Crystal record: K2LiInCl6 (P-3m1)

K2LiInCl6 was derived from Cs2LiAlCl6 (P-3m1; itself a constructed crystal) by replacing Al by In, then replacing Cs by K.

How was it computed?
Structure relaxed by r2SCAN in our DFT code. Also run on that structure: the hybrid HSE06 (our DFT code). Relaxed separately: PBEsol (our DFT code).

Computing times, on virtual CPUs of a shared AMD EPYC server
Method | k-points | One run
r2SCAN (our DFT code) | 4×4×4 | 27 s on 1 CPU
PBEsol (our DFT code) | 4×4×4 | 17 s on 1 CPU
r2SCAN+D3(BJ)-ATM (our DFT code) | 4×4×4 | 15 s on 1 CPU
DD-RSH-CAM (VASP) | 2×2×2 | not given
HSE06 (our DFT code) | 2×2×2 | 24 s on 1 CPU
HSE06+BSE (VASP) | 4×4×4 | not given
One run is the wall time to compute the 10-atom cell from scratch, at fixed geometry with those k-points, plus any analysis of its bands, orbitals and charges, which differs between methods. One run of DD-RSH-CAM (VASP) leaves out the run for its permittivity. The time of a method with +BSE in its name includes its semilocal bands and screening, but not the run whose gap it borrows.

A machine-learned potential finds that this structure, once disturbed, distorts and gains at least 10 meV per atom.

Where are the atoms?
The crystal is trigonal (P-3m1). Its primitive cell in extended XYZ format, in Å:
10
Lattice="6.0973 3.5203 0 -6.0973 3.5203 0 0 0 6.1871" pbc="T T T"
Li 0 0 0
In 0 0 3.094
Cl 1.007 1.744 4.599
Cl -1.007 5.296 1.588
Cl 4.083 3.52 4.599
Cl -4.083 3.52 1.588
Cl 1.007 5.296 4.599
Cl -1.007 1.744 1.588
K 2.032 3.52 1.806
K -2.032 3.52 4.381

What does the calculation predict?
Property | r2SCAN | HSE06 | PBEsol
Band gap (eV) | 4.09 | 4.88 | 3.43
Formation energy (eV/atom) | −1.884 | n/a | −1.665
Volume per atom (Å³) | 26.56 | n/a | 26.11
Mean static permittivity | 13.9 | n/a | 15.8
Harmonic-mean electron mass (m_e) | 0.627 | n/a | 0.574
Harmonic-mean hole mass (m_e) | 1.63 | n/a | 1.56

In r2SCAN the gap is direct; the valence edge is mainly Cl p; the conduction edge is mainly In s and Cl p. The hybrid DD-RSH-CAM in the program VASP disagrees on the band gap, giving 7.14 eV. Excitons were added by the Bethe-Salpeter equation (HSE06+BSE, in VASP), on PBEsol bands moved rigidly to the gap of HSE06. In tests, such excitons' binding energies lay up to 35% above those of published calculations. The ions are held still. In a polar crystal their screening weakens the real binding, at times severalfold if it is well under 1 eV. The equation's k-mesh and limited bands can put its refractive index 5% off, or 10% near the absorption edge. HSE06's gap is often 1 to 3 eV too narrow in a wide-gap crystal, and about 1 eV in a thin film, which puts the excitons too low by as much, and an index up to 15% too high. In HSE06+BSE, the lowest direct exciton's binding energy is 1.18 eV and the mean refractive index at 589 nm is 1.82. The binding energy counts from the smallest direct gap, and that exciton is dark or weak.

What is known of its stability?
At 0 K, r2SCAN finds it unstable, with imaginary vibration at the zone centre (down to 43i cm⁻¹).